Relaxed structures: V10Mo

Films of V10Mo with (100) faces were cut to different thicknesses. Each has the bulk's composition, and bare surfaces. Indices refer to the conventional cell of the ordered crystal (C2/m). On the cubic axes of the simpler crystal in which V and Mo aren't told apart, (100) is of the type {611}. The in-plane lattice was held at the bulk's, and all atoms relaxed.

V10Mo (C2/m), relaxed in PBEsol:
{"group": "C2/m", "cell": {"a": 12.303, "b": 4.209, "c": 6.463, "beta": 120.21}, "sites": [["Mo", "2a", 0, 0, 0], ["V", "4i", 0.047, 0.5, 0.7217], ["V", "4i", 0.0911, 0, 0.4538], ["V", "4i", 0.1371, 0.5, 0.1827], ["V", "4i", 0.1841, 0, 0.9103], ["V", "4i", 0.2233, 0.5, 0.6293]]}

V10Mo (C2/m), relaxed in r2SCAN+D3(BJ)-ATM:
{"group": "C2/m", "cell": {"a": 12.36, "b": 4.237, "c": 6.474, "beta": 120.23}, "sites": [["Mo", "2a", 0, 0, 0], ["V", "4i", 0.047, 0.5, 0.7207], ["V", "4i", 0.0908, 0, 0.4533], ["V", "4i", 0.1369, 0.5, 0.1824], ["V", "4i", 0.1842, 0, 0.9102], ["V", "4i", 0.2229, 0.5, 0.6282]]}

The (100) surface of V10Mo (C2/m), 5.3 Å film, relaxed in r2SCAN:
11
Lattice="4.2508 0 0 0 6.4981 0 0 0 17.7487" pbc="T T F"
V 0 6.044 6.611
V 2.125 1.317 7.043
V 0 3.528 7.575
V 2.125 5.519 7.875
V 0 1.025 8.39
Mo 2.125 3.112 8.874
V 0 5.2 9.359
V 2.125 0.706 9.874
V 0 2.697 10.174
V 2.125 4.908 10.706
V 0 0.181 11.138

The (100) surface of V10Mo (C2/m), 5.3 Å film, relaxed in PBEsol:
11
Lattice="4.2091 0 0 0 6.4627 0 0 0 17.7487" pbc="T T F"
V 0 6.025 6.63
V 2.105 1.316 7.056
V 0 3.529 7.564
V 2.105 5.49 7.886
V 0 1.028 8.405
Mo 2.105 3.095 8.874
V 0 5.163 9.344
V 2.105 0.701 9.863
V 0 2.662 10.185
V 2.105 4.875 10.693
V 0 0.166 11.119

The (100) surface of V10Mo (C2/m), 5.3 Å film, relaxed in r2SCAN+D3(BJ)-ATM:
11
Lattice="4.2365 0 0 0 6.4739 0 0 0 17.7487" pbc="T T F"
V 0 6.018 6.61
V 2.118 1.319 7.042
V 0 3.513 7.569
V 2.118 5.496 7.875
V 0 1.021 8.39
Mo 2.118 3.101 8.874
V 0 5.18 9.359
V 2.118 0.706 9.873
V 0 2.689 10.179
V 2.118 4.882 10.707
V 0 0.183 11.138

The (100) surface of V10Mo (C2/m), 10.6 Å film, relaxed in r2SCAN:
22
Lattice="4.2508 0 0 0 6.4981 0 0 0 23.0652" pbc="T T F"
V 0 6.167 6.672
V 2.125 1.526 7.086
V 0 3.716 7.511
V 2.125 5.676 7.904
V 0 1.166 8.374
Mo 2.125 3.23 8.831
V 0 5.293 9.33
V 2.125 0.801 9.87
V 0 2.828 10.306
V 2.125 4.873 10.829
V 0 0.399 11.271
V 2.125 2.44 11.794
V 0 4.464 12.236
V 2.125 0.011 12.759
V 0 2.038 13.195
V 2.125 4.045 13.735
Mo 0 6.107 14.234
V 2.125 1.673 14.691
V 0 3.661 15.161
V 2.125 5.621 15.554
V 0 1.313 15.979
V 2.125 3.17 16.393

The (100) surface of V10Mo (C2/m), 10.6 Å film, relaxed in PBEsol:
22
Lattice="4.2091 0 0 0 6.4627 0 0 0 23.0652" pbc="T T F"
V 0 6.114 6.709
V 2.105 1.493 7.111
V 0 3.699 7.523
V 2.105 5.634 7.934
V 0 1.155 8.402
Mo 2.105 3.206 8.847
V 0 5.255 9.352
V 2.105 0.791 9.882
V 0 2.81 10.317
V 2.105 4.839 10.835
V 0 0.398 11.277
V 2.105 2.426 11.789
V 0 4.447 12.23
V 2.105 0.014 12.749
V 0 2.033 13.183
V 2.105 4.031 13.713
Mo 0 6.08 14.218
V 2.105 1.669 14.663
V 0 3.652 15.131
V 2.105 5.587 15.542
V 0 1.33 15.954
V 2.105 3.172 16.356

The (100) surface of V10Mo (C2/m), 10.6 Å film, relaxed in r2SCAN+D3(BJ)-ATM:
22
Lattice="4.2365 0 0 0 6.4739 0 0 0 23.0652" pbc="T T F"
V 0 6.139 6.681
V 2.118 1.522 7.094
V 0 3.699 7.518
V 2.118 5.651 7.914
V 0 1.161 8.385
Mo 2.118 3.217 8.842
V 0 5.272 9.34
V 2.118 0.797 9.876
V 0 2.817 10.313
V 2.118 4.855 10.832
V 0 0.397 11.27
V 2.118 2.431 11.795
V 0 4.448 12.233
V 2.118 0.011 12.753
V 0 2.031 13.189
V 2.118 4.03 13.725
Mo 0 6.085 14.224
V 2.118 1.668 14.68
V 0 3.652 15.152
V 2.118 5.604 15.547
V 0 1.306 15.972
V 2.118 3.163 16.385

The (100) surface of V10Mo (C2/m), 15.9 Å film, relaxed in r2SCAN:
33
Lattice="4.2508 0 0 0 6.4981 0 0 0 28.3817" pbc="T T F"
V 0 6.165 6.647
V 2.125 1.522 7.073
V 0 3.711 7.487
V 2.125 5.654 7.886
V 0 1.144 8.354
Mo 2.125 3.205 8.808
V 0 5.266 9.297
V 2.125 0.784 9.841
V 0 2.809 10.29
V 2.125 4.842 10.806
V 0 0.373 11.242
V 2.125 2.412 11.798
V 0 4.473 12.213
V 2.125 0.054 12.722
V 0 2.101 13.203
V 2.125 4.108 13.675
Mo 0 6.225 14.191
V 2.125 1.844 14.707
V 0 3.85 15.179
V 2.125 5.898 15.66
V 0 1.479 16.169
V 2.125 3.539 16.584
V 0 5.578 17.139
V 2.125 1.109 17.575
V 0 3.142 18.092
V 2.125 5.167 18.541
V 0 0.686 19.084
Mo 2.125 2.746 19.574
V 0 4.807 20.027
V 2.125 0.298 20.496
V 0 2.24 20.895
V 2.125 4.429 21.309
V 0 6.284 21.735

The (100) surface of V10Mo (C2/m), 15.9 Å film, relaxed in PBEsol:
33
Lattice="4.2091 0 0 0 6.4627 0 0 0 28.3817" pbc="T T F"
V 0 6.102 6.705
V 2.105 1.474 7.115
V 0 3.677 7.519
V 2.105 5.599 7.936
V 0 1.122 8.404
Mo 2.105 3.169 8.843
V 0 5.218 9.34
V 2.105 0.761 9.875
V 0 2.779 10.319
V 2.105 4.797 10.834
V 0 0.364 11.273
V 2.105 2.394 11.815
V 0 4.445 12.227
V 2.105 0.051 12.728
V 0 2.091 13.209
V 2.105 4.093 13.683
Mo 0 6.191 14.191
V 2.105 1.826 14.699
V 0 3.828 15.173
V 2.105 5.868 15.654
V 0 1.474 16.155
V 2.105 3.525 16.566
V 0 5.555 17.109
V 2.105 1.122 17.548
V 0 3.14 18.063
V 2.105 5.158 18.507
V 0 0.701 19.042
Mo 2.105 2.75 19.538
V 0 4.797 19.978
V 2.105 0.32 20.446
V 0 2.242 20.862
V 2.105 4.445 21.266
V 0 6.28 21.677

The (100) surface of V10Mo (C2/m), 15.9 Å film, relaxed in r2SCAN+D3(BJ)-ATM:
33
Lattice="4.2365 0 0 0 6.4739 0 0 0 28.3817" pbc="T T F"
V 0 6.14 6.665
V 2.118 1.52 7.089
V 0 3.695 7.502
V 2.118 5.629 7.904
V 0 1.14 8.375
Mo 2.118 3.192 8.828
V 0 5.244 9.316
V 2.118 0.778 9.857
V 0 2.797 10.307
V 2.118 4.821 10.819
V 0 0.369 11.253
V 2.118 2.4 11.807
V 0 4.454 12.219
V 2.118 0.052 12.726
V 0 2.092 13.207
V 2.118 4.093 13.677
Mo 0 6.202 14.191
V 2.118 1.836 14.705
V 0 3.837 15.175
V 2.118 5.877 15.656
V 0 1.476 16.163
V 2.118 3.53 16.574
V 0 5.56 17.129
V 2.118 1.108 17.562
V 0 3.133 18.075
V 2.118 5.151 18.525
V 0 0.685 19.066
Mo 2.118 2.737 19.554
V 0 4.789 20.007
V 2.118 0.3 20.478
V 0 2.235 20.88
V 2.118 4.41 21.293
V 0 6.263 21.717
